Relaxed crystal structures

MgGaAlO4 (P4122), relaxed in r2SCAN:
{"group": "P4_122", "cell": {"a": 5.769, "c": 8.107}, "sites": [["Mg", "4a", 0, 0.2483, 0], ["Ga", "4c", 0.254, 0.254, 0.375], ["Al", "4b", 0.5, 0.2478, 0], ["O", "8d", 0.0183, 0.2653, 0.7474], ["O", "8d", 0.2648, 0.4854, 0.985]]}
